Relaxed crystal structures

YbCuGa3 (C2/m), relaxed in r2SCAN:
{"group": "C2/m", "cell": {"a": 11.425, "b": 4.082, "c": 8.18, "beta": 111.28}, "sites": [["Yb", "2a", 0, 0, 0], ["Yb", "2c", 0, 0, 0.5], ["Cu", "4i", 0.384, 0, 0.1891], ["Ga", "4i", 0.2555, 0, 0.3696], ["Ga", "4i", 0.2446, 0, 0.8777], ["Ga", "4i", 0.3959, 0, 0.6999]]}

MgCuGa (Cmcm), relaxed in r2SCAN:
{"group": "Cmcm", "cell": {"a": 5.166, "b": 8.576, "c": 8.31}, "sites": [["Mg", "8f", 0, 0.3259, 0.0582], ["Cu", "4a", 0, 0, 0], ["Cu", "4c", 0, 0.8204, 0.25], ["Ga", "8g", 0.2515, 0.0718, 0.25]]}

Mg2CuGa3 (P63/mmc), relaxed in r2SCAN:
{"group": "P6_3/mmc", "cell": {"a": 5.312, "c": 8.177}, "sites": [["Mg", "4f", "1/3", "2/3", 0.0592], ["Cu", "2a", 0, 0, 0], ["Ga", "6h", 0.832, 0.664, 0.25]]}

NbCuGa (Cmcm), relaxed in r2SCAN:
{"group": "Cmcm", "cell": {"a": 4.92, "b": 8.663, "c": 8.075}, "sites": [["Nb", "8f", 0, 0.3315, 0.0672], ["Ga", "4a", 0, 0, 0], ["Ga", "4c", 0, 0.815, 0.25], ["Cu", "8g", 0.2548, 0.0781, 0.25]]}

Li4Cu2Ga13 (R3m), relaxed in r2SCAN:
{"group": "R3m", "cell": {"a": 8.389, "c": 17.177}, "sites": [["Cu", "3a", 0, 0, 0], ["Cu", "3a", 0, 0, 0.4139], ["Ga", "3a", 0, 0, 0.557], ["Ga", "9b", 0.8906, 0.1094, 0.1139], ["Ga", "9b", 0.1107, 0.8893, 0.8871], ["Ga", "9b", 0.1794, 0.8206, 0.0292], ["Ga", "9b", 0.8171, 0.1829, 0.9688], ["Li", "3a", 0, 0, 0.2603], ["Li", "9b", 0.8403, 0.1597, 0.776]]}

Cu4Zn3Ga6 (R3), no spin, relaxed in r2SCAN:
{"group": "R3", "cell": {"a": 10.352, "c": 6.177}, "sites": [["Cu", "3a", 0, 0, 0], ["Ga", "9b", 0.1743, 0.1426, 0.3349], ["Zn", "9b", 0.8153, 0.8353, 0.6582], ["Cu", "9b", 0.0433, 0.2631, 0.0675], ["Ga", "9b", 0.9597, 0.7433, 0.9078]]}

MnCuGa (Cmcm), relaxed in r2SCAN:
{"group": "Cmcm", "cell": {"a": 4.882, "b": 8.436, "c": 8.112}, "sites": [["Mn", "8f", 0, 0.3344, 0.0652], ["Ga", "4a", 0, 0, 0], ["Ga", "4c", 0, 0.8183, 0.25], ["Cu", "8g", 0.2536, 0.077, 0.25]]}

VCuGa (Cmcm), no spin, relaxed in r2SCAN:
{"group": "Cmcm", "cell": {"a": 4.752, "b": 8.41, "c": 7.802}, "sites": [["V", "8f", 0, 0.3283, 0.0685], ["Ga", "4a", 0, 0, 0], ["Ga", "4c", 0, 0.8137, 0.25], ["Cu", "8g", 0.2561, 0.0756, 0.25]]}

Nb2CuGa3 (P63/mmc), relaxed in r2SCAN:
{"group": "P6_3/mmc", "cell": {"a": 5.077, "c": 7.956}, "sites": [["Nb", "4f", "1/3", "2/3", 0.0684], ["Cu", "2a", 0, 0, 0], ["Ga", "6h", 0.83, 0.66, 0.25]]}

Nb3CuGa2 (Cmcm), no spin, relaxed in r2SCAN:
{"group": "Cmcm", "cell": {"a": 5.227, "b": 8.668, "c": 8.454}, "sites": [["Nb", "8f", 0, 0.3389, 0.0538], ["Nb", "4a", 0, 0, 0], ["Cu", "4c", 0, 0.8369, 0.25], ["Ga", "8g", 0.2612, 0.0991, 0.25]]}

Nb2CuGa3 (Cmcm), relaxed in r2SCAN:
{"group": "Cmcm", "cell": {"a": 5.068, "b": 8.446, "c": 8.297}, "sites": [["Nb", "8f", 0, 0.3388, 0.0637], ["Ga", "4a", 0, 0, 0], ["Cu", "4c", 0, 0.8396, 0.25], ["Ga", "8g", 0.2602, 0.0957, 0.25]]}

Nb3Cu2Ga4 (R-3m), no spin, relaxed in r2SCAN:
{"group": "R-3m", "cell": {"a": 5.024, "c": 36.349}, "sites": [["Cu", "3a", 0, 0, 0], ["Ga", "18h", 0.1705, 0.8295, 0.0546], ["Ga", "6c", 0, 0, 0.1144], ["Cu", "9d", 0.5, 0, 0.5], ["Nb", "6c", 0, 0, 0.319], ["Nb", "6c", 0, 0, 0.2356], ["Nb", "6c", 0, 0, 0.4588]]}
